Relaxed structures: Fm-3m LaTe(100) on P2/c MgWO4(11-1)

4 cells of LaTe(100) on 2 of MgWO4(11-1), with [001] along [101]; the film is strained by +4.9% and +1.3% in the plane and −0.6% along its normal. The learned potential PET-MAD placed the film on the substrate, for up to three pairs of terminations. DFT then relaxed up to 6 Å on each side of the interface, with the rest of the substrate held and the rest of the film rigid, and the same atoms of each slab alone.

The interface (16 La, 28 Mg, 112 O, 16 Te and 28 W atoms), relaxed in r2SCAN+rVV10:
200
Lattice="6.7404 0 0 -0.3543 13.1814 0 0 0 44.8" pbc="T T F"
O 6.048 5.071 6.583
O 3.494 5.182 6.601
O 2.5 11.661 6.583
O -0.053 11.772 6.601
O 5.245 0.615 6.83
O 1.698 7.206 6.83
Mg 3.321 0.493 7.363
O 1.34 1.026 7.389
O 3.658 2.734 7.358
Mg 6.514 7.084 7.363
O 4.533 7.616 7.389
O 0.111 9.324 7.358
W 5.015 4.012 7.588
W 1.467 10.602 7.588
W 3.065 6.537 7.683
W 6.258 13.128 7.683
Mg 1.688 3.04 7.94
Mg 4.881 9.631 7.94
O 6.362 3.006 8.269
O 2.814 9.597 8.269
O 1.801 4.996 8.555
O 4.994 11.587 8.555
O 4.561 5.107 8.926
O 1.014 11.698 8.926
O 3.582 0.327 9.396
O 0.035 6.917 9.396
O 6.269 0.431 9.54
O 2.722 7.022 9.54
O 1.852 2.356 9.849
O 5.045 8.946 9.849
Mg 6.566 2.302 10.281
W 1.45 5.566 10.327
Mg 3.018 8.893 10.281
W 4.643 12.157 10.327
O 4.554 2.744 10.468
O 1.007 9.335 10.468
O 0.089 4.425 10.604
O 3.282 11.015 10.604
W 3.21 1.598 10.751
W 6.403 8.189 10.751
Mg 4.818 4.832 10.875
Mg 1.271 11.423 10.875
O 2.783 4.796 11.236
O 5.976 11.387 11.236
O 1.838 0.156 11.511
O 5.031 6.747 11.511
O 4.546 0.265 11.667
O 0.999 6.855 11.667
O 0.066 2.059 12.333
O 3.259 8.65 12.333
O 2.771 2.172 12.521
O 5.963 8.763 12.521
O 5.022 4.12 12.781
O 1.475 10.711 12.781
Mg 3.015 4.068 13.233
Mg 6.208 10.659 13.233
W 1.418 0.711 13.27
W 4.611 7.302 13.27
O 1.007 4.491 13.399
O 4.2 11.082 13.399
O 3.249 6.165 13.531
O -0.299 12.756 13.531
W 6.385 3.355 13.661
Mg 1.241 6.589 13.698
W 2.838 9.945 13.661
Mg 4.434 13.179 13.698
O 5.974 6.536 14.149
O 2.427 13.127 14.149
O 5.033 1.894 14.41
O 1.485 8.484 14.41
O 0.997 2.007 14.598
O 4.19 8.597 14.598
O 3.259 3.804 15.241
O 6.452 10.395 15.241
O 5.963 3.918 15.429
O 2.416 10.508 15.429
O 1.475 5.865 15.689
O 4.668 12.456 15.689
Mg 6.208 5.813 16.141
Mg 2.66 12.404 16.141
W 4.611 2.456 16.178
W 1.064 9.047 16.178
O 4.2 6.236 16.307
O 0.653 12.827 16.307
O 3.249 1.32 16.439
O 6.442 7.91 16.439
Mg 1.241 1.743 16.606
W 2.838 5.1 16.569
Mg 4.434 8.334 16.606
W 6.031 11.691 16.569
O 5.974 1.691 17.057
O 2.427 8.281 17.057
O 1.485 3.639 17.318
O 4.679 10.229 17.318
O 4.19 3.752 17.506
O 0.642 10.342 17.506
O 6.452 5.55 18.148
O 2.905 12.14 18.148
O 2.416 5.663 18.337
O 5.609 12.253 18.337
O 1.475 1.02 18.597
O 4.668 7.611 18.597
Mg 6.208 0.968 19.049
Mg 2.66 7.558 19.049
W 1.064 4.202 19.085
W 4.257 10.792 19.085
O 4.2 1.391 19.215
O 0.653 7.981 19.215
O 6.442 3.065 19.347
O 2.894 9.656 19.347
W 2.838 0.254 19.477
Mg 4.434 3.488 19.514
W 6.031 6.845 19.477
Mg 0.887 10.079 19.514
O 2.427 3.436 19.965
O 5.62 10.027 19.965
O 4.678 5.384 20.226
O 1.131 11.975 20.226
O 0.642 5.497 20.414
O 3.836 12.088 20.414
O 6.466 0.664 21.095
O 2.915 7.346 21.077
O 2.436 0.816 21.241
O 5.604 7.415 21.247
O 4.695 2.733 21.544
O 1.144 9.37 21.541
Mg 2.665 2.693 21.97
W 4.198 5.963 21.951
W 0.719 12.546 21.984
Mg 5.888 9.29 22.095
O 0.648 3.087 22.233
O 2.854 4.811 22.276
O 3.881 9.791 22.264
Mg 4.152 11.895 22.319
Mg 0.813 5.182 22.419
O 6.138 11.375 22.374
W 6.002 1.932 22.468
W 2.507 8.637 22.453
O 2.16 11.808 22.809
O 5.534 5.222 22.908
O 1.038 7.113 23.079
O 4.81 0.454 23.227
O 3.793 7.262 23.323
O 0.731 0.613 23.364
O 3.077 2.358 23.958
O 6.101 8.999 24.216
O 2.009 9.186 24.192
O 5.638 2.528 24.252
O 0.942 4.733 24.518
Mg 2.178 11.191 24.632
Mg 5.706 4.458 24.83
W 0.529 7.562 24.805
W 4.267 1.102 25.034
W 2.301 3.699 25.076
O 3.774 4.837 25.211
Mg 3.93 6.849 25.236
O 2.543 13.114 25.197
Mg 0.954 0.534 25.378
O 5.959 6.437 25.476
O 3.933 10.698 25.496
O 2.03 7.149 25.7
O 0.473 11.173 25.671
O 5.778 0.326 25.874
W 5.665 10.142 25.906
O 1.302 2.414 26.028
O 3.953 2.17 26.544
O 4.429 8.366 26.482
O 0.264 8.705 26.499
La 2.483 9.39 27.078
La 5.339 0.738 28.136
La 2.357 3.29 28.069
La 5.747 7.326 28.072
Te 5.801 4.002 28.525
Te 2.017 0.065 28.559
Te 5.251 10.693 28.623
Te 2.373 6.641 28.718
Te 5.619 0.522 31.635
Te 5.593 7.109 31.603
La 2.252 0.429 31.702
Te 2.271 3.731 31.658
La 5.642 3.808 31.717
Te 2.045 10.327 31.675
La 5.413 10.394 31.742
La 2.22 7.061 31.785
Te 2.323 0.475 34.874
Te 5.605 3.77 34.874
Te 2.146 7.066 34.874
Te 5.428 10.361 34.874
La 5.692 0.475 35.003
La 2.233 3.77 35.003
La 5.515 7.065 35.003
La 2.056 10.361 35.003
La 2.32 0.474 37.929
La 5.602 3.77 37.929
La 2.143 7.065 37.929
La 5.425 10.36 37.929
Te 5.697 0.475 38.3
Te 2.238 3.77 38.3
Te 5.519 7.065 38.3
Te 2.061 10.361 38.3

The strained slab of Fm-3m LaTe(100) alone (16 La and 16 Te atoms), relaxed in r2SCAN+rVV10:
32
Lattice="6.7404 0 0 -0.3543 13.1814 0 0 0 23.04" pbc="T T F"
Te 2.276 0.447 6.53
Te 5.656 3.742 6.531
Te 2.099 7.038 6.53
Te 5.48 10.333 6.53
La 5.608 0.444 6.913
La 2.323 3.746 6.912
La 5.431 7.035 6.913
La 2.148 10.336 6.913
La 2.45 0.439 9.834
La 5.479 3.751 9.835
La 2.274 7.032 9.835
La 5.298 10.342 9.834
Te 5.798 0.458 9.991
Te 2.129 3.733 9.989
Te 5.622 7.048 9.991
Te 1.948 10.324 9.99
Te 2.312 0.45 13.054
Te 5.594 3.745 13.054
Te 2.135 7.041 13.054
Te 5.417 10.336 13.054
La 5.681 0.45 13.183
La 2.222 3.745 13.183
La 5.504 7.04 13.183
La 2.045 10.336 13.183
La 2.309 0.449 16.109
La 5.591 3.745 16.109
La 2.132 7.04 16.109
La 5.414 10.335 16.109
Te 5.686 0.45 16.48
Te 2.227 3.745 16.48
Te 5.509 7.04 16.48
Te 2.05 10.336 16.48
